Relaxed structures: P63/mmc Zr(0001) on Im-3m Na(110)

11 cells of Zr(0001) on 8 of Na(110), with [5-4-10] along [001]; the film is strained by +2.9% and −3.5% in the plane and −0.1% along its normal. The learned potential PET-MAD placed the film on the substrate, for up to three pairs of terminations. DFT then relaxed up to 6 Å on each side of the interface, with the rest of the substrate held and the rest of the film rigid, and the same atoms of each slab alone.

The interface (Na32Zr55), relaxed in r2SCAN+rVV10:
87
Lattice="4.8305 6.8314 0 -9.6611 6.8314 0 0 0 35.84" pbc="T T F"
Na -2.414 1.706 6.933
Na -7.245 5.122 6.933
Na -3.622 5.122 6.933
Na 0.001 5.122 6.933
Na -8.452 8.538 6.933
Na -4.829 8.538 6.933
Na -1.206 8.538 6.933
Na -6.037 11.954 6.933
Na -1.207 3.41 9.888
Na -6.037 6.826 9.888
Na -2.414 6.826 9.888
Na 1.209 6.826 9.888
Na -7.245 10.242 9.888
Na -3.622 10.242 9.888
Na 0.001 10.242 9.888
Na -4.83 13.657 9.888
Na -7.228 5.137 12.813
Na -0.006 5.094 12.804
Na -1.205 8.518 12.812
Na -8.43 8.553 12.796
Na -3.626 5.116 12.878
Na 2.411 8.524 12.881
Na -4.809 8.55 12.877
Na -6.022 11.961 12.882
Na 0.019 0.289 15.845
Na -1.345 3.603 15.882
Na 1.176 6.552 15.861
Na -5.97 6.724 15.883
Na -2.442 6.977 15.892
Na -7.149 10.078 15.879
Na -0.045 10.054 15.865
Na -3.545 10.461 15.868
Zr -0.595 2.488 18.901
Zr -3.672 3.817 18.893
Zr 1.968 4.413 18.915
Zr -6.799 4.983 18.867
Zr -1.038 5.654 18.864
Zr -4.164 6.875 18.895
Zr 1.579 7.563 18.905
Zr -7.258 8.08 18.884
Zr -1.511 8.753 18.859
Zr -4.656 9.931 18.904
Zr -5.049 13.011 18.919
Zr -1.902 3.904 21.349
Zr -2.359 7.003 21.343
Zr -2.816 10.101 21.342
Zr 1.16 2.659 21.373
Zr -5.003 5.14 21.358
Zr 0.712 5.785 21.366
Zr -8.076 6.374 21.36
Zr 3.352 7.623 21.368
Zr -5.453 8.231 21.37
Zr 0.271 8.886 21.357
Zr -5.889 11.34 21.382
Zr -0.614 2.559 23.954
Zr -3.688 3.801 23.954
Zr 2.021 4.422 23.954
Zr -6.762 5.043 23.954
Zr -1.053 5.664 23.954
Zr -4.127 6.906 23.954
Zr 1.581 7.527 23.954
Zr -7.201 8.148 23.954
Zr -1.492 8.769 23.954
Zr -4.566 10.011 23.954
Zr -5.006 13.117 23.954
Zr 1.182 2.713 26.564
Zr -1.892 3.956 26.564
Zr -4.966 5.198 26.564
Zr 0.743 5.819 26.564
Zr -8.04 6.44 26.564
Zr -2.331 7.061 26.564
Zr 3.378 7.682 26.564
Zr -5.405 8.303 26.564
Zr 0.304 8.924 26.564
Zr -2.77 10.166 26.564
Zr -5.844 11.408 26.564
Zr -0.643 2.573 28.987
Zr -3.717 3.815 28.987
Zr 1.992 4.436 28.987
Zr -6.791 5.057 28.987
Zr -1.082 5.678 28.987
Zr -4.156 6.92 28.987
Zr 1.553 7.541 28.987
Zr -7.23 8.162 28.987
Zr -1.521 8.783 28.987
Zr -4.595 10.025 28.987
Zr -5.034 13.13 28.987

The strained slab of P63/mmc Zr(0001) alone (Zr55), relaxed in r2SCAN+rVV10:
55
Lattice="4.8305 6.8314 0 -9.6611 6.8314 0 0 0 24" pbc="T T F"
Zr -0.629 2.488 6.967
Zr -3.7 3.727 6.967
Zr 2.007 4.352 6.969
Zr -6.777 4.973 6.97
Zr -1.068 5.589 6.968
Zr -4.141 6.838 6.968
Zr 1.565 7.458 6.968
Zr -7.214 8.075 6.967
Zr -1.505 8.699 6.968
Zr -4.583 9.938 6.968
Zr -5.019 13.045 6.966
Zr 1.122 2.635 9.377
Zr -1.953 3.876 9.374
Zr -5.025 5.12 9.377
Zr 0.681 5.74 9.375
Zr -8.101 6.362 9.375
Zr -2.39 6.982 9.377
Zr 3.317 7.604 9.375
Zr -5.467 8.224 9.373
Zr 0.243 8.846 9.375
Zr -2.832 10.087 9.376
Zr -5.905 11.331 9.375
Zr -0.626 2.51 12.001
Zr -3.7 3.752 12.001
Zr 2.009 4.373 12.001
Zr -6.774 4.994 12.001
Zr -1.065 5.615 12.001
Zr -4.139 6.857 12.001
Zr 1.57 7.478 12.001
Zr -7.213 8.099 12.001
Zr -1.504 8.72 12.001
Zr -4.578 9.962 12.001
Zr -5.018 13.068 12.001
Zr 1.17 2.664 14.61
Zr -1.904 3.906 14.61
Zr -4.978 5.149 14.61
Zr 0.731 5.77 14.61
Zr -8.052 6.391 14.61
Zr -2.343 7.012 14.61
Zr 3.366 7.633 14.61
Zr -5.417 8.254 14.61
Zr 0.292 8.875 14.61
Zr -2.782 10.117 14.61
Zr -5.856 11.359 14.61
Zr -0.655 2.524 17.033
Zr -3.729 3.766 17.033
Zr 1.98 4.387 17.033
Zr -6.803 5.008 17.033
Zr -1.094 5.629 17.033
Zr -4.168 6.871 17.033
Zr 1.541 7.492 17.033
Zr -7.242 8.113 17.033
Zr -1.533 8.734 17.033
Zr -4.607 9.976 17.033
Zr -5.046 13.081 17.033
